Relaxed crystal structures

Zr10Ga3Sb3 (P-62m), relaxed in r2SCAN:
{"group": "P-62m", "cell": {"a": 8.319, "c": 5.71}, "sites": [["Zr", "3f", 0.2524, 0, 0], ["Zr", "3g", 0.7531, 0, 0.5], ["Zr", "4h", "1/3", "2/3", 0.2426], ["Ga", "3f", 0.6134, 0, 0], ["Sb", "3g", 0.3944, 0, 0.5]]}
